Relaxed point defects in CF (P-3m1)

Each is one defect in a periodic cell, named by the atoms that it adds and removes. Nearby atoms may have rearranged, and its site needn't be the most stable one. Unless it was free, the lattice is the bulk crystal's, which may come from another functional.

One C vacancy (C47F48, charge +2), relaxed in r2SCAN+rVV10:
95
Lattice="-3.8642 6.6931 -5.601 -3.8642 6.6931 5.601 7.7285 4.462 -5.601" pbc="T T T"
F 2.576 10.479 -9.604
F 2.585 7.425 -7.206
F 5.182 7.421 -7.233
F 1.289 9.659 -7.21
F 3.878 9.658 -7.21
F -0.005 11.899 -7.212
F 2.579 11.895 -7.207
F 1.289 14.139 -7.207
C 5.161 7.433 -5.869
C -2.47 7.381 -5.767
C 0.027 7.431 -5.808
C 2.585 7.433 -5.833
C -1.275 9.663 -5.846
C 1.295 9.663 -5.836
C 3.866 9.665 -5.837
C 0.007 11.9 -5.838
C 2.576 11.894 -5.831
C 1.292 14.127 -5.832
C 0.011 16.36 -5.843
C 5.164 5.95 -5.354
C 3.876 8.175 -5.356
C -2.562 10.426 -5.357
C 0.006 10.414 -5.355
C 2.577 10.407 -5.351
C 1.291 12.639 -5.352
C 0.011 5.943 -5.321
C 2.57 5.953 -5.335
C -1.242 8.18 -5.311
C 1.308 8.18 -5.343
C -1.27 12.653 -5.345
C 0.003 14.875 -5.348
F -3.581 8.022 -5.081
F 3.865 3.723 -3.975
F 2.597 5.946 -3.968
F 5.224 5.93 -4.004
F 1.31 8.18 -3.968
F 3.91 8.155 -3.984
F -2.628 10.384 -4.004
F -0.016 10.411 -3.98
F 2.58 10.4 -3.973
F -1.294 12.643 -3.976
F 1.28 12.641 -3.974
F -2.575 14.887 -3.969
F -0.009 14.894 -3.976
F -2.59 5.947 -3.944
F 0.005 5.948 -3.948
F -1.284 8.199 -3.944
F 2.564 2.958 -1.613
F 0.001 3.057 -1.618
F -1.296 5.238 -1.614
F 1.3 5.245 -1.615
F -2.581 7.438 -1.597
F -0.008 7.442 -1.598
F 2.578 7.455 -1.604
F 1.261 9.642 -1.61
F -3.869 9.668 -1.597
F -1.303 9.663 -1.597
F 3.874 9.693 -1.609
F -5.168 11.922 -1.581
F -2.592 11.899 -1.59
F -0.038 11.887 -1.612
F 2.499 11.86 -1.619
F -3.888 14.13 -1.582
C 0.015 3.312 -0.361
C 2.291 11.724 -0.36
C -1.29 5.262 -0.251
C 1.302 5.27 -0.251
C -0.051 11.868 -0.251
C -2.583 7.44 -0.224
C 2.581 7.446 -0.232
C -0.011 7.451 -0.226
C 1.24 9.631 -0.246
C -3.867 9.658 -0.222
C -1.311 9.658 -0.223
C -5.137 11.879 -0.207
C -2.582 11.889 -0.218
C -1.282 3.715 0.246
C 2.573 10.403 0.247
C -2.59 5.953 0.264
C 0.002 5.977 0.257
C -3.87 8.174 0.261
C -1.3 8.18 0.265
C 1.288 8.172 0.264
C -5.148 10.397 0.261
C -2.586 10.405 0.264
C -0.026 10.394 0.257
C -6.416 12.611 0.291
F -1.234 3.668 1.597
F -2.571 5.934 1.634
F -0.001 5.946 1.626
F -3.872 8.172 1.64
F -1.294 8.177 1.64
F -5.159 10.404 1.639
F -2.58 10.408 1.64
F -2.691 7.508 4.125

One C vacancy (C47F48, charge +1, atomic moments summing to 0.6 μB), loosely relaxed in r2SCAN+rVV10:
95
Lattice="-3.8642 6.6931 -5.601 -3.8642 6.6931 5.601 7.7285 4.462 -5.601" pbc="T T T"
F 2.587 10.502 -9.617
F 5.147 7.441 -7.263
F 2.567 7.431 -7.218
F 1.283 9.662 -7.213
F 3.865 9.674 -7.218
F -0.012 11.898 -7.215
F 2.573 11.901 -7.214
F 1.288 14.138 -7.211
C 5.149 7.444 -5.894
C 0.027 7.429 -5.799
C 2.58 7.438 -5.842
C -1.288 9.656 -5.836
C 1.287 9.664 -5.838
C 3.859 9.672 -5.843
C -0.007 11.902 -5.84
C 2.572 11.899 -5.837
C 1.285 14.131 -5.835
C 0.009 16.367 -5.837
C -2.468 7.374 -5.651
C 5.146 5.952 -5.399
C 3.873 8.179 -5.371
C -2.583 10.419 -5.386
C -0.002 10.415 -5.359
C 2.571 10.411 -5.359
C 1.283 12.642 -5.364
C -1.287 12.658 -5.356
C 0.016 5.939 -5.314
C 2.566 5.954 -5.345
C -1.223 8.177 -5.274
C 1.309 8.18 -5.342
C -0.004 14.88 -5.349
F -3.492 7.957 -4.884
F 3.864 3.727 -3.973
F 5.234 5.938 -4.038
F 2.598 5.952 -3.972
F 1.328 8.184 -3.966
F 3.908 8.161 -3.997
F -2.647 10.358 -4.022
F -0.012 10.422 -3.983
F 2.577 10.408 -3.981
F -1.299 12.641 -3.981
F 1.276 12.641 -3.986
F -2.573 14.892 -3.966
F -0.014 14.882 -3.974
F -2.563 5.871 -3.905
F 0.017 5.939 -3.939
F -1.211 8.208 -3.904
F -0.02 2.993 -1.67
F 2.539 11.899 -1.668
F 2.574 2.931 -1.607
F -1.295 5.242 -1.615
F 1.289 5.225 -1.612
F -2.58 7.446 -1.606
F -0.004 7.442 -1.594
F 2.572 7.452 -1.608
F -3.868 9.672 -1.603
F -1.297 9.668 -1.598
F 1.271 9.655 -1.614
F 3.899 9.691 -1.607
F -5.171 11.929 -1.57
F -2.598 11.903 -1.597
F -0.037 11.89 -1.617
F -3.9 14.128 -1.574
C -0.014 3.243 -0.388
C 2.336 11.773 -0.387
C 1.294 5.242 -0.238
C -1.307 5.254 -0.243
C -2.586 7.446 -0.23
C -0.009 7.449 -0.219
C 2.573 7.451 -0.234
C 1.259 9.648 -0.241
C -3.866 9.661 -0.227
C -1.305 9.665 -0.223
C -5.135 11.88 -0.195
C -2.582 11.895 -0.221
C -0.047 11.892 -0.245
C -1.291 3.732 0.202
C 2.569 10.416 0.223
C -2.59 5.963 0.252
C -0.005 5.967 0.26
C -3.869 8.179 0.252
C -1.299 8.183 0.264
C 1.283 8.181 0.262
C -5.146 10.395 0.255
C -2.582 10.411 0.262
C -0.018 10.407 0.256
C -6.407 12.59 0.327
F -1.236 3.657 1.565
F -2.578 5.941 1.627
F -0.004 5.948 1.633
F -3.872 8.173 1.631
F -1.297 8.18 1.64
F -5.15 10.384 1.633
F -2.579 10.406 1.638
F -2.726 7.521 4.238

One C vacancy (C47F48, charge -1, atomic moments summing to 0.7 μB), loosely relaxed in r2SCAN+rVV10:
95
Lattice="-3.8642 6.6931 -5.601 -3.8642 6.6931 5.601 7.7285 4.462 -5.601" pbc="T T T"
F 2.584 10.514 -9.629
F 5.108 7.466 -7.307
F 2.539 7.437 -7.24
F 1.275 9.665 -7.222
F 3.844 9.694 -7.241
F -0.016 11.894 -7.238
F 2.566 11.908 -7.237
F 1.287 14.141 -7.229
C 6.32 5.185 -5.979
C 2.576 7.439 -5.863
C 5.147 7.444 -5.93
C 3.853 9.678 -5.864
C -0.018 11.904 -5.861
C 2.563 11.905 -5.861
C 1.277 14.136 -5.853
C 0.016 7.431 -5.774
C -1.312 9.649 -5.814
C 1.276 9.672 -5.845
C 0.004 16.389 -5.816
C 5.153 5.947 -5.46
C 2.568 5.95 -5.374
C -2.491 7.386 -5.412
C 1.312 8.183 -5.357
C 3.874 8.181 -5.41
C -2.633 10.398 -5.413
C -0.02 10.422 -5.364
C 2.567 10.418 -5.377
C 1.273 12.646 -5.379
C -1.302 12.653 -5.374
C -0.016 14.886 -5.363
C 0.013 5.937 -5.311
C -1.207 8.181 -5.201
F -3.323 7.869 -4.452
F 5.217 5.956 -4.07
F 3.856 3.728 -3.979
F 2.589 5.959 -3.993
F 1.372 8.193 -3.98
F 3.902 8.171 -4.031
F -2.659 10.361 -4.023
F 2.577 10.421 -4.001
F 0.007 10.458 -3.988
F -1.304 12.639 -3.993
F 1.274 12.64 -4.004
F -0.031 14.844 -3.986
F -2.576 14.891 -3.977
F 0.024 5.932 -3.933
F -2.537 5.708 -3.84
F -1.057 8.266 -3.839
F -0.02 3.003 -1.735
F 2.537 11.9 -1.746
F 2.587 2.887 -1.587
F 1.289 5.213 -1.621
F -1.302 5.251 -1.626
F -0.002 7.439 -1.6
F -2.579 7.454 -1.622
F 2.573 7.452 -1.624
F -3.867 9.678 -1.626
F -1.295 9.67 -1.607
F 1.283 9.655 -1.618
F 3.946 9.7 -1.59
F -2.618 11.909 -1.599
F -0.052 11.893 -1.636
F -5.182 11.95 -1.552
F -3.928 14.129 -1.549
C -0.043 3.094 -0.367
C -1.313 5.231 -0.241
C 1.283 5.214 -0.236
C -2.589 7.446 -0.243
C -0.007 7.439 -0.22
C 2.567 7.449 -0.245
C -3.868 9.664 -0.249
C -1.292 9.67 -0.229
C 1.283 9.667 -0.233
C -5.144 11.884 -0.176
C -2.584 11.897 -0.22
C -0.029 11.908 -0.25
C -1.284 3.723 0.15
C -2.589 5.965 0.226
C -3.873 8.182 0.227
C -1.298 8.184 0.25
C 1.278 8.189 0.243
C -5.147 10.39 0.245
C -2.579 10.408 0.245
C -0.006 10.421 0.241
C 2.563 10.471 0.183
C -0.014 5.953 0.25
C -6.403 12.571 0.398
F -1.262 3.665 1.54
F -2.591 5.952 1.608
F -0.012 5.953 1.632
F -3.873 8.17 1.603
F -1.304 8.181 1.629
F -5.133 10.338 1.62
F -2.583 10.402 1.622
F -2.82 7.581 4.481

One F vacancy (C48F47, charge +1), loosely relaxed in r2SCAN+rVV10:
95
Lattice="-3.8642 6.6931 -5.601 -3.8642 6.6931 5.601 7.7285 4.462 -5.601" pbc="T T T"
F 2.608 10.454 -9.572
F 2.578 7.43 -7.202
F 5.151 7.422 -7.223
F 1.291 9.664 -7.206
F 3.861 9.662 -7.21
F -0.001 11.901 -7.206
F 2.571 11.895 -7.207
F 1.283 14.127 -7.212
C -2.586 7.43 -5.927
C -1.297 9.662 -5.866
C -0.01 16.355 -5.85
C 6.418 5.192 -5.82
C -0.01 7.43 -5.844
C 2.566 7.43 -5.83
C 5.143 7.43 -5.85
C 1.279 9.662 -5.834
C 3.856 9.66 -5.837
C -0.009 11.894 -5.835
C 2.567 11.894 -5.834
C 1.278 14.125 -5.839
C -0.007 5.95 -5.351
C -1.299 8.184 -5.377
C 3.865 8.176 -5.352
C -2.578 10.401 -5.375
C -0.002 14.875 -5.351
C 2.573 5.948 -5.34
C 5.153 5.95 -5.344
C 1.283 8.181 -5.341
C -0.001 10.412 -5.347
C 2.576 10.41 -5.346
C -1.289 12.639 -5.34
C 1.286 12.644 -5.345
F 3.868 3.721 -3.961
F -2.609 6.049 -4.02
F -0.014 5.958 -3.978
F 2.581 5.953 -3.967
F 5.207 5.954 -3.972
F -1.331 8.19 -4.007
F 1.285 8.183 -3.97
F 3.888 8.173 -3.979
F -2.589 10.37 -4.006
F -0.009 10.406 -3.977
F 2.58 10.409 -3.973
F -1.287 12.639 -3.968
F 1.288 12.648 -3.972
F -2.571 14.876 -3.966
F 0.006 14.898 -3.978
F 0.053 3.063 -1.709
F 2.601 2.988 -1.632
F -1.293 5.215 -1.62
F 1.301 5.234 -1.613
F -2.58 7.434 -1.605
F -0.001 7.444 -1.601
F 2.572 7.44 -1.602
F -3.866 9.662 -1.606
F -1.285 9.667 -1.597
F 1.291 9.677 -1.592
F 3.852 9.67 -1.622
F -5.145 11.885 -1.621
F -2.569 11.892 -1.603
F 0.011 11.894 -1.592
F 2.578 11.897 -1.623
F -3.832 14.124 -1.613
C -0.009 2.969 -0.324
C -1.294 5.198 -0.247
C 1.279 5.2 -0.242
C -2.585 7.43 -0.231
C -0.008 7.432 -0.228
C 2.567 7.431 -0.229
C -3.874 9.664 -0.232
C -1.296 9.663 -0.223
C 1.28 9.663 -0.217
C -5.162 11.896 -0.248
C -2.585 11.894 -0.229
C -0.007 11.894 -0.218
C 0.006 1.49 -0.037
C -1.283 3.7 0.208
C -2.575 5.942 0.25
C -6.454 12.656 0.207
C -0.002 5.944 0.25
C -3.867 8.18 0.255
C -1.291 8.177 0.258
C 1.286 8.178 0.262
C -5.16 10.416 0.25
C -2.581 10.411 0.258
C -0.003 10.41 0.267
C 2.577 10.411 0.258
F -1.219 3.642 1.582
F -2.564 5.928 1.622
F 0.001 5.934 1.623
F -3.867 8.179 1.628
F -1.289 8.176 1.63
F -5.165 10.433 1.623
F -2.581 10.413 1.63
F -2.471 7.434 3.89

One F vacancy (C48F47, charge -1), loosely relaxed in r2SCAN+rVV10:
95
Lattice="-3.8642 6.6931 -5.601 -3.8642 6.6931 5.601 7.7285 4.462 -5.601" pbc="T T T"
F 2.589 10.434 -9.592
F 2.576 7.438 -7.206
F 5.139 7.444 -7.225
F 1.292 9.668 -7.21
F 3.86 9.671 -7.21
F 0.003 11.902 -7.208
F 2.576 11.899 -7.209
F 1.289 14.124 -7.207
C 6.491 5.232 -5.856
C -2.625 7.466 -5.856
C -0.001 16.369 -5.852
C -0.011 7.437 -5.837
C 2.576 7.437 -5.829
C 5.162 7.431 -5.846
C -1.298 9.661 -5.849
C 1.284 9.666 -5.832
C 3.865 9.665 -5.833
C -0.004 11.896 -5.831
C 2.578 11.9 -5.832
C 1.285 14.134 -5.83
C 5.184 5.948 -5.38
C -0.007 5.952 -5.354
C 2.584 5.95 -5.351
C -1.317 8.18 -5.377
C 3.872 8.176 -5.358
C -2.592 10.385 -5.379
C -0.009 10.406 -5.357
C 2.575 10.41 -5.352
C 1.286 12.642 -5.353
C -0.002 14.882 -5.355
C 1.279 8.179 -5.348
C -1.293 12.637 -5.349
F 3.866 3.719 -3.979
F 5.179 5.948 -3.996
F -2.59 5.973 -3.993
F -0.003 5.95 -3.976
F 2.578 5.952 -3.973
F -1.315 8.181 -3.993
F 1.285 8.183 -3.97
F 3.871 8.177 -3.979
F -2.589 10.389 -3.995
F -0.007 10.408 -3.979
F 2.574 10.41 -3.977
F -1.287 12.64 -3.971
F 1.286 12.642 -3.978
F -2.573 14.874 -3.969
F 0 14.879 -3.976
F 0.001 3.115 -1.686
F 2.455 11.827 -1.687
F 2.591 2.983 -1.627
F -1.303 5.239 -1.614
F 1.306 5.238 -1.612
F -2.579 7.44 -1.609
F 0 7.438 -1.61
F 2.578 7.434 -1.605
F 1.27 9.637 -1.616
F 3.865 9.649 -1.629
F -3.862 9.661 -1.609
F -1.292 9.665 -1.612
F -5.131 11.868 -1.614
F -2.575 11.897 -1.609
F -0.036 11.896 -1.612
F -3.827 14.127 -1.613
C 0.002 2.912 -0.253
C -1.284 5.196 -0.237
C 1.283 5.196 -0.235
C -2.573 7.434 -0.232
C 0.004 7.435 -0.233
C 2.574 7.438 -0.227
C -3.866 9.667 -0.232
C -1.286 9.668 -0.235
C 1.299 9.676 -0.239
C -5.163 11.909 -0.238
C -2.576 11.901 -0.232
C 0.011 11.899 -0.236
C 0 1.484 0.11
C -1.269 3.692 0.219
C 0.001 5.942 0.249
C -1.283 8.18 0.249
C -5.155 10.421 0.25
C -2.576 10.414 0.247
C 0.009 10.412 0.244
C 2.594 10.437 0.225
C -6.459 12.67 0.224
C -2.571 5.941 0.251
C -3.861 8.179 0.256
C 1.291 8.188 0.254
F -1.275 3.697 1.604
F -2.578 5.946 1.626
F 0 5.946 1.627
F -3.865 8.179 1.629
F -1.286 8.181 1.624
F -5.157 10.412 1.625
F -2.575 10.412 1.622
F -2.452 7.364 3.914

One interstitial C atom (C49F48, charge +2), loosely relaxed in r2SCAN+rVV10:
97
Lattice="-3.8642 6.6931 -5.601 -3.8642 6.6931 5.601 7.7285 4.462 -5.601" pbc="T T T"
F 2.637 10.556 -9.718
F 5.126 7.456 -7.324
F 2.575 7.429 -7.24
F 1.319 9.668 -7.216
F 3.874 9.71 -7.193
F 0.015 11.919 -7.217
F 1.324 14.113 -7.193
F 2.538 11.875 -7.127
C -2.529 7.408 -5.959
C 5.13 7.446 -5.959
C 0.014 7.428 -5.878
C 2.569 7.435 -5.867
C -1.27 9.674 -5.934
C 0.003 16.346 -5.933
C 1.293 9.666 -5.841
C 3.861 9.678 -5.815
C 0.003 11.903 -5.841
C 1.293 14.125 -5.813
C 2.571 11.892 -5.75
C 5.148 5.947 -5.52
C -2.573 10.411 -5.499
C 0 5.956 -5.358
C 2.577 5.955 -5.366
C -1.287 8.188 -5.443
C 1.286 8.181 -5.368
C 3.861 8.177 -5.398
C -0.002 10.411 -5.387
C -1.288 12.644 -5.378
C -0.005 14.879 -5.383
C 2.57 10.401 -5.307
C 1.28 12.642 -5.313
C -4.116 8.317 -4.166
F 5.338 5.934 -4.129
F -2.628 6.032 -4.058
F -1.368 8.185 -4.069
F -2.661 10.296 -4.121
F 3.928 3.761 -3.991
F -0.021 5.976 -3.985
F 2.643 5.953 -3.995
F 3.944 8.108 -4.026
F 1.278 8.156 -3.995
F -0.059 10.384 -4.013
F -1.326 12.627 -4.004
F -2.543 14.921 -3.987
F -0.023 14.943 -4.01
F 2.57 10.356 -3.936
F 1.234 12.657 -3.942
F -3.75 8.125 -3.041
F -0.001 2.996 -1.799
F 2.556 11.882 -1.809
F 2.616 2.976 -1.7
F 1.282 5.246 -1.661
F 1.251 9.649 -1.662
F 3.889 9.639 -1.7
F -0.03 11.871 -1.662
F -1.299 5.233 -1.627
F 2.574 7.444 -1.632
F -0.016 7.454 -1.586
F -1.322 9.638 -1.566
F -5.131 11.876 -1.623
F -2.57 11.871 -1.594
F -3.844 14.105 -1.648
F -2.496 7.395 -1.492
F -3.858 9.715 -1.516
C 0 3.036 -0.466
C 2.518 11.862 -0.476
C -1.291 5.232 -0.255
C 1.292 5.229 -0.29
C 2.575 7.439 -0.258
C 1.267 9.652 -0.292
C -5.138 11.891 -0.25
C -0.031 11.882 -0.292
C -0.002 7.445 -0.211
C -1.298 9.66 -0.189
C -2.576 11.892 -0.22
C -2.562 7.432 -0.122
C -3.861 9.675 -0.14
C -0.04 1.507 0.095
C -1.29 3.715 0.096
C 2.575 10.41 0.108
C 0.006 5.95 0.237
C 1.295 8.184 0.243
C 0.003 10.413 0.239
C -6.449 12.641 0.171
C -2.575 5.937 0.304
C -3.865 8.179 0.327
C -1.279 8.183 0.333
C -5.161 10.419 0.292
C -2.572 10.42 0.316
F -1.182 3.542 1.487
F 0.011 5.896 1.61
F -2.533 5.845 1.672
F -3.87 8.174 1.701
F -1.239 8.189 1.703
F -2.55 10.446 1.687
F -5.199 10.464 1.662
F -2.576 7.434 3.897

One interstitial C atom (C49F48, charge -2), loosely relaxed in r2SCAN+rVV10:
97
Lattice="-3.8642 6.6931 -5.601 -3.8642 6.6931 5.601 7.7285 4.462 -5.601" pbc="T T T"
F 2.241 10.253 -8.873
C 3.448 10.574 -8.485
F 3.889 9.48 -7.913
F 1.357 14.026 -7.265
F 5.099 7.527 -7.175
F 0.036 11.872 -7.157
F 2.574 7.485 -7.118
F 1.285 9.656 -7.003
F 2.531 11.895 -7.017
C 6.451 5.186 -5.981
C -2.562 7.457 -5.968
C 1.297 14.127 -5.898
C 0.02 7.453 -5.82
C 5.143 7.469 -5.796
C -1.273 9.682 -5.823
C 0.013 11.9 -5.777
C 2.597 7.473 -5.732
C 1.311 9.673 -5.626
C 2.58 11.89 -5.633
C -0.007 14.907 -5.528
C 5.185 5.936 -5.411
C 0.005 5.953 -5.4
C -1.29 8.183 -5.392
C 3.86 9.684 -5.435
C -2.581 10.418 -5.377
C -1.288 12.663 -5.375
C 2.598 5.955 -5.342
C -0.007 10.422 -5.252
C 1.282 12.671 -5.269
C 1.294 8.177 -5.239
C 3.877 8.225 -5.232
C 2.615 10.399 -5.138
F -2.476 5.922 -4.194
F -0.031 14.918 -4.152
F 3.883 3.715 -4.053
F -3.836 8.232 -4.127
F -2.547 14.887 -4.076
F -0.012 5.91 -4.022
F 2.577 5.857 -3.969
F 5.239 5.85 -4.032
F -1.331 8.16 -4.013
F -2.604 10.43 -3.999
F -1.314 12.712 -3.998
F 1.244 8.094 -3.869
F -0.127 10.453 -3.886
F 1.196 12.776 -3.905
F 3.891 7.917 -3.824
F 2.378 10.532 -3.723
F 4.071 9.557 -1.858
F 1.081 9.559 -1.768
F 2.571 12.167 -1.791
F 0.012 3.114 -1.676
F 2.55 7.378 -1.713
F -4.999 11.851 -1.728
F 2.625 3.024 -1.6
F -1.352 5.244 -1.559
F 1.291 5.226 -1.631
F -0.072 7.385 -1.635
F -3.839 9.594 -1.604
F -1.355 9.647 -1.639
F -2.527 11.903 -1.631
F -0.015 11.94 -1.65
F -3.802 14.164 -1.598
F -2.594 7.419 -1.5
C 1.339 9.702 -0.356
C 3.841 9.7 -0.442
C -5.129 11.903 -0.365
C -0.002 2.996 -0.305
C 1.288 5.216 -0.253
C -0.001 7.444 -0.262
C 2.579 7.442 -0.342
C -1.278 9.672 -0.266
C -2.554 11.914 -0.254
C 0.019 11.916 -0.271
C -1.321 5.219 -0.175
C -3.856 9.661 -0.229
C -2.585 7.423 -0.12
C 2.604 10.427 -0.144
C -6.436 12.649 0.026
C 0.002 1.489 0.096
C 1.312 8.212 0.143
C -5.153 10.428 0.182
C -2.562 10.422 0.231
C 0.039 10.422 0.166
C -1.285 3.724 0.254
C 0.003 5.962 0.252
C -1.273 8.194 0.268
C -2.607 5.939 0.381
C -3.854 8.194 0.353
F -1.249 3.701 1.632
F 0.078 5.975 1.626
F -1.196 8.261 1.64
F -2.565 10.423 1.609
F -5.171 10.45 1.561
F -3.826 8.265 1.724
F -2.342 6.075 1.793
F -2.502 7.524 3.862

One interstitial C atom (C49F48, charge +1, atomic moments summing to 0.7 μB), loosely relaxed in r2SCAN+rVV10:
97
Lattice="-3.8642 6.6931 -5.601 -3.8642 6.6931 5.601 7.7285 4.462 -5.601" pbc="T T T"
F 2.638 10.569 -9.688
F 2.578 7.442 -7.257
F 5.121 7.468 -7.297
F 1.313 9.684 -7.232
F 3.88 9.717 -7.192
F 0.012 11.917 -7.233
F 2.582 11.9 -7.166
F 1.306 14.118 -7.216
C 6.4 5.2 -6.017
C -2.564 7.428 -5.914
C 0.009 7.431 -5.899
C 2.566 7.44 -5.882
C 5.127 7.449 -5.926
C -1.28 9.667 -5.919
C 1.288 9.667 -5.855
C 0.002 11.901 -5.857
C -0.002 16.356 -5.917
C 3.856 9.682 -5.813
C 2.575 11.897 -5.786
C 1.291 14.128 -5.837
C 5.125 5.949 -5.49
C -2.577 10.404 -5.466
C 0 5.951 -5.391
C 2.567 5.954 -5.395
C -1.277 8.179 -5.439
C 1.285 8.178 -5.386
C 3.852 8.182 -5.393
C -0.005 10.412 -5.396
C -1.286 12.644 -5.382
C -0.004 14.879 -5.39
C 2.564 10.409 -5.328
C 1.281 12.644 -5.342
F 5.152 5.931 -4.1
F -2.582 5.955 -4.054
F -1.274 8.181 -4.061
C -4.152 8.302 -4.077
F -2.651 10.304 -4.085
F 3.906 3.756 -4.001
F 2.595 5.947 -4.019
F -0.011 5.961 -4.015
F 3.889 8.132 -4.018
F 1.283 8.164 -4.011
F -0.045 10.399 -4.019
F 2.555 10.384 -3.954
F -1.313 12.629 -4.006
F 1.245 12.659 -3.968
F -2.53 14.924 -3.982
F -0.017 14.928 -4.015
F -3.442 7.986 -3.132
F 2.541 11.908 -1.766
F -0.022 2.996 -1.745
F 2.599 2.983 -1.69
F 1.266 9.657 -1.65
F 3.872 9.65 -1.688
F -0.047 11.865 -1.686
F -3.841 14.111 -1.671
F -1.301 5.238 -1.617
F 1.276 5.232 -1.647
F 2.567 7.442 -1.635
F -0.003 7.458 -1.578
F -1.314 9.62 -1.578
F -3.856 9.662 -1.559
F -5.134 11.867 -1.649
F -2.58 11.86 -1.63
F -2.452 7.373 -1.446
C -0.014 3.008 -0.395
C 1.289 5.217 -0.273
C 2.573 7.44 -0.26
C 1.273 9.663 -0.276
C -5.145 11.89 -0.274
C -2.58 11.893 -0.254
C -0.031 11.894 -0.314
C -1.295 5.225 -0.242
C 0.002 7.442 -0.202
C -3.859 9.664 -0.18
C -1.296 9.659 -0.2
C -2.553 7.427 -0.086
C -0.021 1.49 0.122
C -1.298 3.724 0.141
C 2.574 10.424 0.132
C 0.007 5.948 0.244
C 1.296 8.187 0.246
C -0.002 10.419 0.226
C -6.438 12.634 0.168
C -2.579 5.935 0.325
C -3.865 8.177 0.315
C -1.271 8.186 0.347
C -5.154 10.413 0.255
C -2.575 10.418 0.28
F -1.25 3.654 1.532
F 0.016 5.912 1.619
F -5.181 10.442 1.628
F -2.553 5.854 1.693
F -3.883 8.186 1.691
F -1.222 8.207 1.716
F -2.568 10.439 1.653
F -2.577 7.436 3.918

One interstitial C atom (C49F48, charge -1, atomic moments summing to 0.7 μB), loosely relaxed in r2SCAN+rVV10:
97
Lattice="-3.8642 6.6931 -5.601 -3.8642 6.6931 5.601 7.7285 4.462 -5.601" pbc="T T T"
C 2.596 10.225 -9.36
F 1.609 10.877 -8.818
F 3.586 10.167 -8.497
F 2.601 7.478 -7.178
F 5.146 7.523 -7.237
F 0.041 11.88 -7.155
F 1.303 14.094 -7.22
F 1.303 9.594 -7.074
F 2.615 11.937 -7.103
C -2.538 7.443 -5.879
C 5.158 7.48 -5.858
C 6.472 5.205 -5.805
C 0.045 7.441 -5.822
C 2.618 7.47 -5.792
C -1.245 9.667 -5.821
C 0.04 11.885 -5.777
C 1.322 14.111 -5.846
C 0.038 16.36 -5.817
C 1.344 9.654 -5.702
C 3.883 9.678 -5.677
C 2.621 11.876 -5.729
C 0.045 5.944 -5.389
C 2.609 5.963 -5.357
C 5.176 5.991 -5.385
C -1.252 8.178 -5.361
C -2.548 10.407 -5.358
C 0.041 14.857 -5.37
C 1.326 8.173 -5.269
C 3.886 8.249 -5.324
C 0.037 10.403 -5.28
C 2.657 10.382 -5.271
C -1.262 12.636 -5.337
C 1.328 12.633 -5.298
F -2.328 5.98 -4.067
F 3.589 3.667 -4.045
F 0.064 5.908 -4.013
F 2.59 5.912 -3.981
F 5.153 6.143 -4.024
F -3.824 8.144 -3.985
F -1.268 8.187 -3.983
F -2.568 10.403 -3.981
F -1.289 12.644 -3.961
F -2.598 14.824 -3.962
F 0.054 14.8 -3.995
F 1.29 8.112 -3.896
F 3.868 8.087 -3.894
F -0.038 10.419 -3.907
F 1.29 12.688 -3.925
F 2.497 10.484 -3.831
F -1.301 9.632 -1.689
F -5.075 11.875 -1.685
F -2.52 11.907 -1.654
F 0.028 2.971 -1.62
F 2.631 2.993 -1.597
F -1.287 5.224 -1.617
F 1.328 5.196 -1.616
F -2.586 7.405 -1.599
F 0.034 7.431 -1.631
F 2.592 7.422 -1.603
F -3.849 9.629 -1.639
F 1.327 9.68 -1.565
F 3.889 9.668 -1.593
F 0.03 11.918 -1.625
F 2.6 11.876 -1.585
F -3.814 14.141 -1.6
C 0.021 7.428 -0.254
C -3.838 9.655 -0.263
C -1.272 9.655 -0.318
C -5.103 11.895 -0.314
C -2.534 11.906 -0.277
C 0.026 2.977 -0.242
C -1.293 5.21 -0.233
C 1.312 5.2 -0.239
C -2.567 7.405 -0.215
C 2.602 7.43 -0.229
C 1.322 9.668 -0.185
C 0.026 11.912 -0.246
C 0.032 1.484 0.232
C -1.267 3.728 0.225
C 0.016 5.943 0.233
C -1.271 8.169 0.213
C -5.12 10.411 0.199
C -2.557 10.411 0.193
C -0.014 10.407 0.212
C -6.366 12.644 0.176
C -2.599 5.92 0.263
C -3.829 8.175 0.287
C 1.305 8.171 0.258
C 2.642 10.395 0.348
F -1.245 3.73 1.603
F 0.05 5.945 1.609
F -1.257 8.194 1.589
F -5.125 10.423 1.577
F -2.608 10.405 1.569
F -2.418 6.02 1.694
F -3.801 8.225 1.661
F -2.532 7.473 3.951
